Relaxed crystal structures

Ba3Mn2RuO9 (R3m), relaxed in r2SCAN+U:
{"group": "R3m", "cell": {"a": 5.738, "c": 21.033}, "sites": [["Ba", "3a", 0, 0, 0], ["Ba", "3a", 0, 0, 0.2179], ["Ba", "3a", 0, 0, 0.4356], ["Mn", "3a", 0, 0, 0.7176], ["Mn", "3a", 0, 0, 0.8354], ["Ru", "3a", 0, 0, 0.5997], ["O", "9b", 0.1459, 0.8541, 0.7761], ["O", "9b", 0.1723, 0.8277, 0.5513], ["O", "9b", 0.1806, 0.8194, 0.3279]]}

Ba3MnRu2O9 (P-3m1), relaxed in r2SCAN+U:
{"group": "P-3m1", "cell": {"a": 5.725, "c": 7.025}, "sites": [["Ba", "1a", 0, 0, 0], ["Ba", "2d", "1/3", "2/3", 0.6664], ["Mn", "1b", 0, 0, 0.5], ["Ru", "2d", "1/3", "2/3", 0.1683], ["O", "3e", 0.5, 0, 0], ["O", "6i", 0.1743, 0.8257, 0.3218]]}
